Relaxed crystal structures

P4O10 (I-43m), no spin, relaxed in r2SCAN:
{"group": "I-43m", "cell": {"a": 7.855}, "sites": [["P", "8c", 0.1264, 0.1264, 0.1264], ["O", "8c", 0.2321, 0.2321, 0.2321], ["O", "12e", 0.2244, 0, 0]]}
